Relaxed point defects in Sc2AsS (R-3m)

Each is one defect in a periodic cell, named by the atoms that it adds and removes. Nearby atoms may have rearranged, and its site needn't be the most stable one. Unless it was free, the lattice is the bulk crystal's, which may come from another functional.

One interstitial C atom (As16CS16Sc32), relaxed in PBEsol with the lattice free:
65
Lattice="-7.5209 -4.3422 -6.0781 0 -8.6843 6.0782 -7.5209 4.3422 6.0781" pbc="T T T"
Sc -7.526 -6.503 -4.491
Sc -9.392 -3.271 -4.491
Sc -5.66 -3.271 -4.491
C -7.526 -4.348 -4.236
S -3.768 -2.178 -3.035
Sc -7.526 -4.348 -2.03
As -7.526 -6.43 -0.11
As -9.329 -3.307 -0.11
As -5.723 -3.307 -0.11
As -5.638 -9.783 0.015
As -1.875 -3.266 0.015
As -11.288 0.005 0.015
As -3.764 0.005 0.015
Sc -7.526 -8.599 1.486
Sc -9.397 -5.428 1.507
Sc -5.655 -5.428 1.507
Sc -11.207 -2.223 1.486
Sc -7.526 -2.188 1.507
Sc -3.845 -2.223 1.486
Sc -11.295 -8.679 1.556
Sc -3.758 -8.679 1.556
Sc -13.161 -5.446 1.556
Sc -1.891 -5.446 1.556
Sc -9.392 1.081 1.556
Sc -5.66 1.081 1.556
S -9.405 -7.569 3.03
S -5.647 -7.569 3.03
S -11.255 -4.365 3.03
S -3.797 -4.365 3.03
S -7.526 -4.348 3.014
S -0.005 -4.346 3.043
S -9.376 -1.11 3.03
S -5.677 -1.11 3.03
S -3.763 2.164 3.043
S -7.526 -10.579 3.077
S -13.165 -7.604 3.056
S -1.887 -7.604 3.056
S -12.922 -1.233 3.077
S -2.13 -1.233 3.077
S -7.526 2.163 3.056
Sc -11.28 -6.515 4.532
Sc -7.526 -6.489 4.533
Sc -3.773 -6.515 4.532
Sc -9.38 -3.278 4.533
Sc -5.672 -3.278 4.533
Sc -7.526 -0.014 4.532
Sc -9.447 3.227 4.519
Sc -5.605 3.227 4.519
Sc -9.415 -9.736 4.555
Sc -5.637 -9.736 4.555
Sc -13.137 -3.29 4.555
Sc -1.915 -3.29 4.555
Sc -11.248 -0.018 4.555
Sc -3.804 -0.018 4.555
As -7.526 -8.664 6.085
As -9.404 -5.433 6.091
As -5.648 -5.433 6.091
As -1.894 -5.441 6.093
As -11.264 -2.19 6.085
As -7.526 -2.179 6.091
As -3.788 -2.19 6.085
As -5.656 1.076 6.093
Sc -7.526 -4.348 7.642
Sc -7.526 -2.13 10.597
As -7.526 -4.348 12.072
